Relaxed structures: BeP2

Biaxial strain was applied to BeP2 in the (010) plane. Positive strain is tensile. The atoms and the rest of the lattice relaxed, so that the only stress is the imposed one.

BeP2 (P21/c), relaxed in HSE06 (VASP):
{"group": "P2_1/c", "cell": {"a": 8.174, "b": 6.856, "c": 7.049, "beta": 102.45}, "sites": [["Be", "4e", 0.0906, 0.2494, 0.3974], ["Be", "4e", 0.3876, 0.5942, 0.2224], ["P", "4e", 0.0574, 0.7464, 0.8895], ["P", "4e", 0.2366, 0.5132, 0.4305], ["P", "4e", 0.24, 0.5108, 0.9384], ["P", "4e", 0.3883, 0.5813, 0.7211]]}

BeP2 (P21/c), relaxed in PBEsol (VASP):
{"group": "P2_1/c", "cell": {"a": 8.14, "b": 6.854, "c": 7.044, "beta": 102.5}, "sites": [["Be", "4e", 0.0917, 0.2496, 0.3977], ["Be", "4e", 0.3877, 0.5952, 0.2224], ["P", "4e", 0.0553, 0.7461, 0.889], ["P", "4e", 0.2368, 0.5129, 0.4293], ["P", "4e", 0.2405, 0.5102, 0.9394], ["P", "4e", 0.39, 0.5823, 0.7213]]}

BeP2 (P21/c), -0.5% biaxial strain in the (010) plane, relaxed in HSE06 (VASP):
{"group": "P2_1/c", "cell": {"a": 8.133, "b": 6.871, "c": 7.014, "beta": 102.45}, "sites": [["Be", "4e", 0.0918, 0.2495, 0.3977], ["Be", "4e", 0.3879, 0.5949, 0.2225], ["P", "4e", 0.0567, 0.7465, 0.8894], ["P", "4e", 0.2366, 0.5138, 0.4303], ["P", "4e", 0.24, 0.5114, 0.9386], ["P", "4e", 0.3891, 0.5821, 0.7213]]}

BeP2 (P21/c), -0.5% biaxial strain in the (010) plane, relaxed in PBEsol (VASP):
{"group": "P2_1/c", "cell": {"a": 8.099, "b": 6.87, "c": 7.009, "beta": 102.5}, "sites": [["Be", "4e", 0.0931, 0.2496, 0.398], ["Be", "4e", 0.3881, 0.5959, 0.2225], ["P", "4e", 0.0546, 0.7461, 0.8888], ["P", "4e", 0.2368, 0.5135, 0.4291], ["P", "4e", 0.2405, 0.5107, 0.9396], ["P", "4e", 0.3908, 0.5831, 0.7215]]}

BeP2 (P21/c), -0.5% biaxial strain in the (010) plane, relaxed in r2SCAN (VASP):
{"group": "P2_1/c", "cell": {"a": 8.149, "b": 6.9, "c": 7.044, "beta": 102.48}, "sites": [["Be", "4e", 0.0919, 0.2494, 0.3977], ["Be", "4e", 0.3879, 0.5947, 0.2225], ["P", "4e", 0.0566, 0.7462, 0.8894], ["P", "4e", 0.2364, 0.514, 0.4305], ["P", "4e", 0.2401, 0.5115, 0.9381], ["P", "4e", 0.3893, 0.5817, 0.7212]]}

BeP2 (P21/c), +0.5% biaxial strain in the (010) plane, relaxed in HSE06 (VASP):
{"group": "P2_1/c", "cell": {"a": 8.214, "b": 6.839, "c": 7.084, "beta": 102.45}, "sites": [["Be", "4e", 0.0894, 0.2494, 0.3971], ["Be", "4e", 0.3872, 0.5936, 0.2224], ["P", "4e", 0.058, 0.7464, 0.8897], ["P", "4e", 0.2366, 0.5127, 0.4308], ["P", "4e", 0.2401, 0.5103, 0.9381], ["P", "4e", 0.3875, 0.5805, 0.7209]]}

BeP2 (P21/c), +0.5% biaxial strain in the (010) plane, relaxed in PBEsol (VASP):
{"group": "P2_1/c", "cell": {"a": 8.18, "b": 6.837, "c": 7.08, "beta": 102.5}, "sites": [["Be", "4e", 0.0904, 0.2496, 0.3974], ["Be", "4e", 0.3873, 0.5945, 0.2223], ["P", "4e", 0.056, 0.7461, 0.8892], ["P", "4e", 0.2368, 0.5123, 0.4296], ["P", "4e", 0.2405, 0.5096, 0.9392], ["P", "4e", 0.3892, 0.5815, 0.7212]]}

BeP2 (P21/c), +0.5% biaxial strain in the (010) plane, relaxed in r2SCAN (VASP):
{"group": "P2_1/c", "cell": {"a": 8.231, "b": 6.87, "c": 7.115, "beta": 102.48}, "sites": [["Be", "4e", 0.0895, 0.2493, 0.3971], ["Be", "4e", 0.3873, 0.5936, 0.2223], ["P", "4e", 0.058, 0.7462, 0.8897], ["P", "4e", 0.2364, 0.513, 0.4309], ["P", "4e", 0.24, 0.5104, 0.9377], ["P", "4e", 0.3877, 0.5801, 0.7209]]}

BeP2 (P21/c), +1% biaxial strain in the (010) plane, relaxed in HSE06 (VASP):
{"group": "P2_1/c", "cell": {"a": 8.255, "b": 6.827, "c": 7.119, "beta": 102.45}, "sites": [["Be", "4e", 0.0883, 0.2493, 0.3968], ["Be", "4e", 0.3869, 0.5931, 0.2223], ["P", "4e", 0.0586, 0.7464, 0.8898], ["P", "4e", 0.2366, 0.5123, 0.431], ["P", "4e", 0.24, 0.5099, 0.9379], ["P", "4e", 0.3867, 0.5798, 0.7208]]}

BeP2 (P21/c), +1% biaxial strain in the (010) plane, relaxed in PBEsol (VASP):
{"group": "P2_1/c", "cell": {"a": 8.221, "b": 6.822, "c": 7.115, "beta": 102.5}, "sites": [["Be", "4e", 0.0891, 0.2495, 0.3971], ["Be", "4e", 0.387, 0.5938, 0.2222], ["P", "4e", 0.0567, 0.746, 0.8893], ["P", "4e", 0.2368, 0.5118, 0.4298], ["P", "4e", 0.2405, 0.5091, 0.939], ["P", "4e", 0.3884, 0.5807, 0.721]]}

BeP2 (P21/c), +1% biaxial strain in the (010) plane, relaxed in r2SCAN (VASP):
{"group": "P2_1/c", "cell": {"a": 8.272, "b": 6.856, "c": 7.151, "beta": 102.48}, "sites": [["Be", "4e", 0.0883, 0.2493, 0.3968], ["Be", "4e", 0.387, 0.593, 0.2222], ["P", "4e", 0.0586, 0.7462, 0.8899], ["P", "4e", 0.2364, 0.5125, 0.4312], ["P", "4e", 0.24, 0.5099, 0.9375], ["P", "4e", 0.3869, 0.5794, 0.7207]]}

BeP2 (P21/c), +1% biaxial strain in the (010) plane, other dimensions held, relaxed in HSE06 (VASP):
{"group": "P2_1/c", "cell": {"a": 8.255, "b": 6.855, "c": 7.119, "beta": 102.45}, "sites": [["Be", "4e", 0.0887, 0.2493, 0.3969], ["Be", "4e", 0.387, 0.5933, 0.2223], ["P", "4e", 0.0585, 0.7464, 0.8898], ["P", "4e", 0.2365, 0.5128, 0.4311], ["P", "4e", 0.2399, 0.5104, 0.9378], ["P", "4e", 0.3869, 0.5802, 0.7208]]}

BeP2 (P21/c), +1% biaxial strain in the (010) plane, other dimensions held, relaxed in PBEsol (VASP):
{"group": "P2_1/c", "cell": {"a": 8.221, "b": 6.854, "c": 7.115, "beta": 102.5}, "sites": [["Be", "4e", 0.0897, 0.2495, 0.3972], ["Be", "4e", 0.3871, 0.5942, 0.2222], ["P", "4e", 0.0565, 0.7461, 0.8893], ["P", "4e", 0.2366, 0.5124, 0.4298], ["P", "4e", 0.2403, 0.5097, 0.9389], ["P", "4e", 0.3885, 0.5811, 0.7211]]}

BeP2 (P21/c), +1% biaxial strain in the (010) plane, other dimensions held, relaxed in r2SCAN (VASP):
{"group": "P2_1/c", "cell": {"a": 8.272, "b": 6.885, "c": 7.151, "beta": 102.48}, "sites": [["Be", "4e", 0.0888, 0.2492, 0.3969], ["Be", "4e", 0.3871, 0.5933, 0.2223], ["P", "4e", 0.0585, 0.7462, 0.8898], ["P", "4e", 0.2363, 0.513, 0.4312], ["P", "4e", 0.2399, 0.5105, 0.9374], ["P", "4e", 0.3871, 0.5797, 0.7207]]}
